Relaxed surfaces of Ag2BeSiSe4 (I-4)

Miller indices refer to the conventional cell with roughly a = 5.9 Å, c = 10.4 Å. A slab's termination, or an adsorbate's site, needn't be the most stable one. Unless it was free, the lattice is the bulk crystal's, which may come from another functional.

A (110) slab with H added as an adsorbate (8 Ag, 4 Be, 1 H, 16 Se and 4 Si atoms), relaxed in RPBE with the first 20 atoms held:
33
Lattice="8.5032 0 0 0 10.5126 0 0 0 22.9032" pbc="T T F"
Se 6.019 1.73 6.045
Se 1.917 6.581 6.362
Ag 7.718 0 6.639
Se 8.446 3.871 7.595
Se 3.915 9.568 7.666
Si 2.303 8.032 8.038
Si 6.401 2.655 8.05
Be 1.344 5.504 8.102
Se 4.685 4.265 8.207
Ag 2.359 3.099 8.303
Ag 6.022 8.326 8.48
Se 0.224 9.104 8.474
Se 6.628 1.28 9.965
Se 2.377 6.537 9.965
Be 0 0 10.202
Ag 4.252 0 10.202
Ag 0 5.256 10.202
Be 4.252 5.256 10.202
Se 1.875 1.28 10.438
Se 6.127 6.537 10.438
Se 4.035 3.813 11.914
Ag 1.962 8.383 12.108
Se 8.141 9.505 12.213
Si 2.06 2.609 12.371
Si 6.42 7.937 12.364
Se 0.233 3.961 12.617
Se 4.423 9.225 12.574
Ag 6.705 2.308 12.713
Be 4.519 0.723 13.5
Ag 4.977 5.268 13.739
H 5.793 1.25 13.875
Se 2.572 1.378 14.205
Se 6.755 6.915 14.347

A (110) slab with H added as an adsorbate (8 Ag, 4 Be, 1 H, 16 Se and 4 Si atoms), relaxed in RPBE with the first 20 atoms held:
33
Lattice="8.5032 0 0 0 10.5126 0 0 0 22.9032" pbc="T T F"
Se 6.019 1.73 6.045
Se 1.917 6.581 6.362
Ag 7.718 0 6.639
Se 8.446 3.871 7.595
Se 3.915 9.568 7.666
Si 2.303 8.032 8.038
Si 6.401 2.655 8.05
Be 1.344 5.504 8.102
Se 4.685 4.265 8.207
Ag 2.359 3.099 8.303
Ag 6.022 8.326 8.48
Se 0.224 9.104 8.474
Se 6.628 1.28 9.965
Se 2.377 6.537 9.965
Be 0 0 10.202
Ag 4.252 0 10.202
Ag 0 5.256 10.202
Be 4.252 5.256 10.202
Se 1.875 1.28 10.438
Se 6.127 6.537 10.438
Ag 6.432 3.084 11.944
Se 3.964 4.126 12.136
Se 8.052 9.472 12.218
Be 2.897 0.279 12.259
Si 1.964 2.825 12.345
Si 6.28 7.947 12.304
Se 0.193 4.181 12.676
Se 4.337 9.213 12.823
Ag 1.188 7.712 13.175
Ag 3.802 6.518 13.824
Se 2.387 1.344 14.009
H 2.051 6.505 14.102
Se 6.399 6.71 14.164

A (110) slab with H added as an adsorbate (8 Ag, 4 Be, 1 H, 16 Se and 4 Si atoms), relaxed in RPBE with the first 20 atoms held:
33
Lattice="8.5032 0 0 0 10.5126 0 0 0 22.9032" pbc="T T F"
Se 6.019 1.73 6.045
Se 1.917 6.581 6.362
Ag 7.718 0 6.639
Se 8.446 3.871 7.595
Se 3.915 9.568 7.666
Si 2.303 8.032 8.038
Si 6.401 2.655 8.05
Be 1.344 5.504 8.102
Se 4.685 4.265 8.207
Ag 2.359 3.099 8.303
Ag 6.022 8.326 8.48
Se 0.224 9.104 8.474
Se 6.628 1.28 9.965
Se 2.377 6.537 9.965
Be 0 0 10.202
Ag 4.252 0 10.202
Ag 0 5.256 10.202
Be 4.252 5.256 10.202
Se 1.875 1.28 10.438
Se 6.127 6.537 10.438
Ag 6.747 3.079 11.889
Se 4.052 3.844 11.932
Ag 1.723 8.176 12.027
Si 6.242 8.186 12.173
Se 8.136 9.555 12.228
Be 2.526 0.099 12.386
Si 1.968 2.759 12.37
Se 4.064 9.03 12.617
Se 0.348 4.314 12.713
Ag 4.903 5.343 13.754
Se 2.277 1.379 14.092
H 7.702 6.358 14.177
Se 6.491 7.19 14.439

A (110) slab (8 Ag, 4 Be, 16 Se and 4 Si atoms), relaxed in RPBE with the first 20 atoms held:
32
Lattice="8.5032 0 0 0 10.5126 0 0 0 22.9032" pbc="T T F"
Se 6.019 1.73 6.045
Se 1.917 6.581 6.362
Ag 7.718 0 6.639
Se 8.446 3.871 7.595
Se 3.915 9.568 7.666
Si 2.303 8.032 8.038
Si 6.401 2.655 8.05
Be 1.344 5.504 8.102
Se 4.685 4.265 8.207
Ag 2.359 3.099 8.303
Ag 6.022 8.326 8.48
Se 0.224 9.104 8.474
Se 6.628 1.28 9.965
Se 2.377 6.537 9.965
Be 0 0 10.202
Ag 4.252 0 10.202
Ag 0 5.256 10.202
Be 4.252 5.256 10.202
Se 1.875 1.28 10.438
Se 6.127 6.537 10.438
Ag 6.761 3.068 11.918
Se 4.043 3.841 11.926
Ag 1.892 8.353 12.095
Se 8.071 9.524 12.195
Be 2.906 0.248 12.303
Si 1.961 2.78 12.364
Si 6.354 7.914 12.351
Se 0.352 4.319 12.741
Se 4.308 9.129 12.808
Ag 5.027 5.271 13.759
Se 2.331 1.328 14.041
Se 6.739 6.988 14.355
